Relaxed structures: InP/In0.6875Ga0.3125As0.375P0.625 on InP(001)

Each layer is strained to the substrate's lattice, and an alloy is one quasirandom cell.

A superlattice of the two layers (As9Ga6In42P39), relaxed in r2SCAN:
96
Lattice="8.3226 0 0 0 8.3226 0 0 0 34.9229" pbc="T T T"
In 8.317 0.001 0.746
In 8.317 4.161 0.743
In 4.165 4.191 0.816
In 4.164 8.294 0.795
P 2.06 4.166 2.238
P 6.261 4.165 2.247
P 2.067 8.319 2.232
P 6.254 8.32 2.241
In 2.076 2.079 3.696
In 6.246 2.079 3.703
In 2.068 6.244 3.706
In 6.253 6.244 3.711
P 0.001 2.08 5.169
P 4.159 2.081 5.161
P 0.001 6.243 5.182
P 4.16 6.242 5.162
In 0.001 0.004 6.636
In 4.16 0.001 6.63
In 0.001 4.158 6.634
In 4.16 4.161 6.629
P 2.08 0.001 8.098
P 6.242 0.001 8.097
P 2.081 4.161 8.096
P 6.242 4.161 8.095
In 2.077 2.082 9.561
In 6.246 2.082 9.56
In 2.077 6.241 9.56
In 6.246 6.241 9.559
P 0 2.086 11.035
P 4.162 2.08 11.013
P 0 6.237 11.034
P 4.162 6.243 11.016
In 0.001 0 12.494
In 4.162 0.002 12.476
In 0.001 4.162 12.513
In 4.162 4.16 12.471
P 2.09 0.003 13.949
P 6.234 0.002 13.947
P 2.105 4.159 13.96
P 6.218 4.159 13.958
In 2.109 2.076 15.425
In 6.216 2.076 15.421
In 2.117 6.247 15.413
In 6.207 6.247 15.411
P 8.322 2.106 16.832
P 0 6.217 16.812
P 4.165 2.009 16.944
P 4.163 6.314 16.949
In 0 8.315 18.224
Ga 4.165 0.002 18.254
In 8.322 4.173 18.316
In 4.165 4.158 18.377
As 2.168 0.003 19.675
As 6.158 8.317 19.688
P 2.052 4.155 19.809
P 6.274 4.164 19.822
In 2.072 6.242 21.246
In 2.036 2.076 21.264
In 6.294 2.077 21.264
In 6.257 6.243 21.281
P 4.146 6.234 22.688
P 0.004 1.97 22.811
As 4.165 2.091 22.759
P 0.024 6.343 22.76
In 0.023 4.179 24.161
In 4.14 4.237 24.22
Ga 0.02 8.291 24.152
In 4.141 8.251 24.201
P 6.358 8.21 25.498
P 6.252 4.277 25.608
P 1.967 8.304 25.579
P 2.073 4.171 25.689
Ga 2.065 2.05 26.875
In 6.246 2.052 26.871
Ga 2.017 6.264 26.91
Ga 6.31 6.273 26.894
P 8.322 6.232 28.195
As 4.163 6.336 28.225
As 4.06 1.988 28.318
As 0.095 2.1 28.295
In 0.015 8.253 29.71
Ga 4.135 8.295 29.716
In 0.016 4.242 29.773
In 4.141 4.19 29.772
As 6.144 8.303 31.138
P 6.244 4.186 31.216
As 2.17 8.281 31.184
P 2.076 4.199 31.258
In 2.048 2.102 32.682
In 6.272 2.105 32.668
In 6.218 6.223 32.736
In 2.102 6.218 32.78
As 4.164 2.092 34.202
P 8.317 2.079 34.18
P 4.172 6.231 34.245
P 8.31 6.245 34.195
